Relaxed structures: P63mc GaN(11-20) on R-3c Ga2O3(01-12)

1 cell of GaN(11-20) on 1 of Ga2O3(01-12), with [0001] along [2-1-10]; the film is strained by −3.5% and −3.8% in the plane and +2.7% along its normal. The learned potential PET-MAD placed the film on the substrate, for up to three pairs of terminations. DFT then relaxed up to 6 Å on each side of the interface, with the rest of the substrate held and the rest of the film rigid, and the same atoms of each slab alone.

The interface (44 Ga, 24 N and 30 O atoms), relaxed in r2SCAN+rVV10:
98
Lattice="4.9855 0 0 0 5.3197 0 0 0 50.4" pbc="T T F"
O 1.763 0.865 7.07
O 0.734 3.525 7.071
Ga 2.32 2.64 7.495
Ga 0.178 5.299 7.495
O 4.029 1.434 8.059
O 3.454 4.095 8.059
Ga 2.539 0.275 8.871
Ga 4.943 2.933 8.87
O 1.713 2.186 9.302
O 0.785 4.846 9.301
O 3.261 0.429 10.656
O 4.22 3.087 10.655
Ga 2.491 2.326 11.027
Ga 0.003 4.985 11.025
O 0.98 1.133 11.784
O 1.513 3.793 11.784
Ga 0 2.605 12.548
Ga 2.493 5.265 12.548
O 3.249 1.842 12.886
O 4.229 4.502 12.886
O 1.736 0.101 14.313
O 0.756 2.76 14.313
Ga 2.493 1.997 14.651
Ga 0 4.657 14.651
O 4.005 0.809 15.415
O 3.473 3.469 15.415
Ga 0 2.281 16.179
Ga 2.493 4.941 16.179
O 1.736 1.518 16.517
O 0.756 4.178 16.517
O 4.229 2.437 17.944
O 3.249 5.097 17.944
Ga 2.493 1.674 18.282
Ga 0 4.333 18.282
O 0.981 0.483 19.043
O 1.512 3.139 19.049
Ga 0.006 1.953 19.806
Ga 2.486 4.611 19.809
O 3.26 1.192 20.136
O 4.223 3.853 20.139
O 0.753 2.104 21.579
O 1.733 4.778 21.561
Ga 2.511 1.363 21.881
Ga 4.961 4.021 21.892
O 4.003 0.164 22.686
O 3.456 2.826 22.671
Ga 0.016 1.6 23.416
Ga 2.431 4.326 23.476
O 1.871 0.906 23.728
O 0.629 3.672 23.709
N 2.785 3.677 25.308
N 0.13 1.77 25.394
Ga 2.068 1.863 25.367
Ga 4.672 3.602 25.391
Ga 2.151 4.492 26.939
Ga 4.592 0.94 26.984
N 2.686 0.995 26.963
N 0.245 4.461 26.987
N 0.207 1.789 28.609
Ga 2.116 1.827 28.601
N 2.711 3.647 28.587
Ga 4.622 3.607 28.603
N 2.705 0.982 30.228
Ga 4.616 0.953 30.234
N 0.215 4.454 30.23
Ga 2.127 4.48 30.223
N 0.213 1.798 31.859
Ga 2.126 1.818 31.86
N 2.705 3.639 31.86
Ga 4.618 3.618 31.859
N 2.705 0.98 33.494
Ga 4.618 0.959 33.493
N 0.213 4.457 33.493
Ga 2.126 4.478 33.494
N 0.213 1.798 35.128
Ga 2.126 1.818 35.129
N 2.705 3.639 35.129
Ga 4.618 3.618 35.128
N 2.705 0.98 36.764
Ga 4.618 0.959 36.762
N 0.213 4.457 36.762
Ga 2.126 4.478 36.763
N 0.213 1.798 38.397
Ga 2.126 1.818 38.398
N 2.705 3.639 38.398
Ga 4.618 3.618 38.397
N 2.698 0.988 40.036
Ga 4.611 0.951 40.011
N 0.205 4.447 40.035
Ga 2.119 4.485 40.012
N 0.213 1.792 41.655
Ga 2.124 1.832 41.697
N 2.705 3.643 41.656
Ga 4.615 3.603 41.697
Ga 4.492 0.789 43.107
Ga 1.998 4.644 43.108
N 2.694 1.028 43.344
N 0.2 4.405 43.344

The strained slab of P63mc GaN(11-20) alone (24 Ga and 24 N atoms), relaxed in r2SCAN+rVV10:
48
Lattice="4.9855 0 0 0 5.3197 0 0 0 32" pbc="T T F"
N 0.203 1.754 6.969
N 2.695 3.682 6.97
Ga 2.005 1.976 7.186
Ga 4.498 3.46 7.186
Ga 4.621 0.945 8.611
Ga 2.128 4.491 8.611
N 2.711 0.982 8.654
N 0.218 4.454 8.654
N 0.209 1.787 10.277
Ga 2.121 1.827 10.297
N 2.701 3.65 10.278
Ga 4.613 3.61 10.296
N 2.707 0.98 11.917
Ga 4.619 0.957 11.912
N 0.214 4.457 11.916
Ga 2.126 4.48 11.912
N 0.213 1.798 13.544
Ga 2.126 1.819 13.546
N 2.705 3.64 13.546
Ga 4.617 3.619 13.544
N 2.705 0.98 15.18
Ga 4.617 0.959 15.179
N 0.213 4.458 15.179
Ga 2.126 4.478 15.18
N 0.213 1.798 16.814
Ga 2.126 1.819 16.815
N 2.705 3.64 16.815
Ga 4.617 3.619 16.814
N 2.705 0.98 18.449
Ga 4.617 0.959 18.448
N 0.213 4.458 18.448
Ga 2.126 4.478 18.449
N 0.213 1.798 20.083
Ga 2.126 1.819 20.084
N 2.705 3.64 20.084
Ga 4.617 3.619 20.083
N 2.697 0.989 21.722
Ga 4.611 0.951 21.697
N 0.205 4.447 21.721
Ga 2.118 4.486 21.698
N 0.213 1.793 23.341
N 2.705 3.643 23.342
Ga 2.124 1.833 23.383
Ga 4.615 3.603 23.383
Ga 4.492 0.789 24.792
Ga 1.998 4.645 24.794
N 2.694 1.028 25.03
N 0.2 4.406 25.029
